Relaxed structures from a DFT study of the ligand transfer F* + TiCl4 → Cl* + TiFCl3, which hands Cl to a top Zn atom (originally bonded to 4 F and 1 O) on fluorinated wurtzite ZnO(10-10), with 11.9 F per nm²

They can include metastable forms and reference structures, such as a clean host or a free molecule. Learned potentials proposed many of the starting structures, and made any amorphous part.

A slab (Cl4F32O48TiZn64), relaxed in r2SCAN+rVV10 with the first 72 atoms held:
149
Lattice="12.232 0 0 -5.4269 10.9622 0 0 0 30" pbc="T T F"
F 7.604 2.604 6
F 3.189 5.344 6
F -1.225 8.085 6
F 6.592 10.825 6
F 5.708 0.108 6.566
F 1.293 2.848 6.566
F 9.11 5.589 6.566
F 4.696 8.329 6.566
Zn 0.763 1.065 7.164
Zn 8.58 3.806 7.164
Zn 4.166 6.546 7.164
Zn -0.249 9.287 7.164
Zn 6.806 1.475 7.353
Zn 2.391 4.216 7.353
Zn -2.023 6.957 7.353
Zn 5.794 9.697 7.353
O 2.419 0.333 7.753
O 10.237 3.073 7.753
O 5.822 5.814 7.753
O 1.407 8.554 7.753
F 8.484 0.379 7.923
F 4.069 3.119 7.923
F -0.345 5.86 7.923
F 7.472 8.6 7.923
O 11.643 0.29 8.563
Zn 10.093 1.431 8.645
O 7.228 3.031 8.563
Zn 5.678 4.171 8.645
O 2.813 5.771 8.563
Zn 1.264 6.912 8.645
O -1.601 8.512 8.563
Zn -3.151 9.652 8.645
Zn 3.641 1.34 8.679
Zn -0.774 4.081 8.679
Zn 7.043 6.822 8.679
Zn 2.629 9.562 8.679
F 5.519 0.695 8.988
F 1.105 3.436 8.988
F 8.922 6.176 8.988
F 4.507 8.917 8.988
Zn 12.2 0.006 10.413
Zn 7.785 2.747 10.413
Zn 3.371 5.487 10.413
Zn -1.044 8.228 10.413
O 9.46 1.704 10.505
O 5.045 4.444 10.505
O 0.63 7.185 10.505
O -3.784 9.925 10.505
O 3.331 1.725 10.573
O -1.083 4.466 10.573
O 6.734 7.206 10.573
O 2.319 9.947 10.573
Zn 6.114 0.017 10.766
Zn 1.699 2.757 10.766
Zn -2.716 5.498 10.766
Zn 5.102 8.238 10.766
Zn 9.171 0.023 11.44
Zn 10.832 2.724 11.447
Zn 4.756 2.763 11.44
Zn 0.342 5.504 11.44
Zn 6.417 5.465 11.447
Zn -4.073 8.244 11.44
Zn 2.002 8.205 11.447
Zn -2.412 10.946 11.447
O 0.27 1.677 11.48
O 6.446 1.766 11.519
O 8.087 4.417 11.48
O 2.031 4.507 11.519
O -2.384 7.247 11.519
O 3.673 7.158 11.48
O -0.742 9.898 11.48
O 5.433 9.988 11.519
O 2.522 0.28 13.335
O 8.642 0.373 13.326
Zn 0.827 1.279 13.314
O 4.283 3.102 13.343
O 10.351 3.082 13.33
Zn 8.678 4.119 13.329
O 5.867 5.784 13.313
O -0.178 5.856 13.325
Zn 4.167 6.778 13.344
O 7.631 8.651 13.301
Zn -0.203 9.525 13.341
Zn 6.981 1.443 13.379
Zn 2.593 4.138 13.376
Zn -1.828 6.915 13.391
O 1.464 8.48 13.366
Zn 5.92 9.602 13.364
Zn 7.244 6.911 14.029
Zn 3.964 1.344 14.083
Zn -0.399 4.099 14.125
Zn 2.864 9.594 14.085
O 5.614 0.281 14.243
O 1.2 2.974 14.177
O 8.895 5.905 14.151
O 4.499 8.541 14.204
O 11.62 0.348 14.252
O 7.352 3.102 14.312
O 2.837 5.812 14.34
Zn 9.97 1.431 14.35
Zn 5.648 4.119 14.423
O -1.584 8.605 14.371
Zn -3.27 9.616 14.418
Zn 1.132 6.812 14.498
F -1.377 4.702 15.782
F 6.633 7.547 15.831
F 3.383 1.697 15.934
F 1.162 4.724 16.029
Zn 9.057 5.536 16.034
F 2.416 10.123 16.007
Zn 6.73 10.925 16.037
Zn 6.004 0.05 16.132
Zn 1.625 2.769 16.107
Zn 4.703 8.076 16.079
O 9.566 1.724 16.248
Zn 7.973 2.848 16.198
O 5.097 4.542 16.212
Zn 3.353 5.381 16.241
Zn -1.089 8.412 16.249
O 0.38 7.185 16.296
O -3.858 9.886 16.26
F 6.107 1.974 16.45
F -2.714 7.318 16.79
F 5.145 9.904 16.779
O 0.531 1.516 17.058
O 8.045 4.471 17.111
O 3.52 7.098 17.079
Zn -0.147 5.491 17.31
O -0.468 9.935 17.267
Zn 4.613 2.932 17.447
Zn 9.089 0.202 17.455
F 2.815 3.724 17.454
Zn 7.86 8.379 17.484
Zn 11.02 2.291 17.598
Zn 6.369 5.202 17.645
Zn 1.804 7.462 17.672
Zn 1.892 0.246 17.821
F -0.994 4.042 18.243
F 6.868 6.961 18.289
Cl 7.244 0.614 18.678
F 10.39 0.877 18.724
F 1.026 6.037 18.716
F 5.551 3.893 18.818
F -4.447 9.817 18.794
Cl 3.668 1.09 18.911
F 1.264 8.748 19.056
Ti -0.191 9.892 19.114
Cl -1.745 8.337 19.463
Cl 0.01 10.615 21.204

A slab (ClF31O48Zn64), relaxed in r2SCAN+rVV10 with the first 72 atoms held:
144
Lattice="12.232 0 0 -5.4269 10.9622 0 0 0 30" pbc="T T F"
F 7.604 2.604 6
F 3.189 5.344 6
F -1.225 8.085 6
F 6.592 10.825 6
F 5.708 0.108 6.566
F 1.293 2.848 6.566
F 9.11 5.589 6.566
F 4.696 8.329 6.566
Zn 0.763 1.065 7.164
Zn 8.58 3.806 7.164
Zn 4.166 6.546 7.164
Zn -0.249 9.287 7.164
Zn 6.806 1.475 7.353
Zn 2.391 4.216 7.353
Zn -2.023 6.957 7.353
Zn 5.794 9.697 7.353
O 2.419 0.333 7.753
O 10.237 3.073 7.753
O 5.822 5.814 7.753
O 1.407 8.554 7.753
F 8.484 0.379 7.923
F 4.069 3.119 7.923
F -0.345 5.86 7.923
F 7.472 8.6 7.923
O 11.643 0.29 8.563
Zn 10.093 1.431 8.645
O 7.228 3.031 8.563
Zn 5.678 4.171 8.645
O 2.813 5.771 8.563
Zn 1.264 6.912 8.645
O -1.601 8.512 8.563
Zn -3.151 9.652 8.645
Zn 3.641 1.34 8.679
Zn -0.774 4.081 8.679
Zn 7.043 6.822 8.679
Zn 2.629 9.562 8.679
F 5.519 0.695 8.988
F 1.105 3.436 8.988
F 8.922 6.176 8.988
F 4.507 8.917 8.988
Zn 12.2 0.006 10.413
Zn 7.785 2.747 10.413
Zn 3.371 5.487 10.413
Zn -1.044 8.228 10.413
O 9.46 1.704 10.505
O 5.045 4.444 10.505
O 0.63 7.185 10.505
O -3.784 9.925 10.505
O 3.331 1.725 10.573
O -1.083 4.466 10.573
O 6.734 7.206 10.573
O 2.319 9.947 10.573
Zn 6.114 0.017 10.766
Zn 1.699 2.757 10.766
Zn -2.716 5.498 10.766
Zn 5.102 8.238 10.766
Zn 9.171 0.023 11.44
Zn 10.832 2.724 11.447
Zn 4.756 2.763 11.44
Zn 0.342 5.504 11.44
Zn 6.417 5.465 11.447
Zn -4.073 8.244 11.44
Zn 2.002 8.205 11.447
Zn -2.412 10.946 11.447
O 0.27 1.677 11.48
O 6.446 1.766 11.519
O 8.087 4.417 11.48
O 2.031 4.507 11.519
O -2.384 7.247 11.519
O 3.673 7.158 11.48
O -0.742 9.898 11.48
O 5.433 9.988 11.519
O 2.481 0.296 13.342
O 8.664 0.387 13.311
Zn 0.796 1.329 13.348
O 10.298 3.03 13.345
O 4.25 3.13 13.308
Zn 8.616 4.068 13.35
O 5.892 5.776 13.345
O -0.164 5.869 13.311
Zn 4.204 6.801 13.344
O 1.467 8.516 13.338
O 7.658 8.603 13.309
Zn -0.214 9.552 13.346
Zn 6.985 1.406 13.374
Zn 2.573 4.151 13.375
Zn -1.841 6.891 13.374
Zn 5.984 9.63 13.372
Zn 2.908 9.592 14.041
Zn 3.911 1.381 14.056
Zn -0.504 4.119 14.053
Zn 7.339 6.845 14.054
O 5.548 0.341 14.214
O 1.136 3.084 14.207
O 8.976 5.811 14.225
O 4.546 8.559 14.194
O 11.676 0.334 14.335
O 7.257 3.073 14.327
O 2.845 5.818 14.333
O -1.567 8.559 14.332
Zn 9.997 1.365 14.427
Zn 5.583 4.11 14.426
Zn 1.168 6.852 14.421
Zn -3.246 9.591 14.421
F 3.305 2.057 15.833
F 6.743 7.535 15.824
F 2.297 10.222 15.83
F -1.06 4.749 15.859
Zn 1.426 2.725 16.104
Zn 9.296 5.435 16.133
Zn 4.864 8.179 16.083
Zn 0.424 10.923 16.108
Zn 0.085 0.06 16.189
Zn 7.888 2.802 16.183
Zn 3.472 5.553 16.192
Zn -0.938 8.29 16.186
O 9.416 1.635 16.277
O 5.005 4.396 16.268
O 0.62 7.158 16.271
O -3.799 9.881 16.269
F 6.275 1.737 16.874
F 1.846 4.5 16.892
F -2.553 7.232 16.872
F 5.27 9.955 16.86
O 0.207 1.724 17.046
O 8.001 4.473 17.01
O 3.637 7.214 17.044
O -0.786 9.934 17.07
Zn 9.012 0.064 17.455
Zn 4.608 2.835 17.468
Zn 0.238 5.65 17.511
Zn 8.01 8.319 17.472
Zn 1.994 7.969 17.635
Zn 10.772 2.368 17.678
Zn 6.365 5.186 17.652
Zn -2.444 10.653 17.667
F 3.514 1.472 18.261
F 6.895 6.965 18.257
F 2.44 9.74 18.28
Cl -1.198 4.389 18.727
F 9.896 1.084 18.831
F 5.43 3.952 18.818
F 1.109 6.759 18.843
F -3.432 9.456 18.824
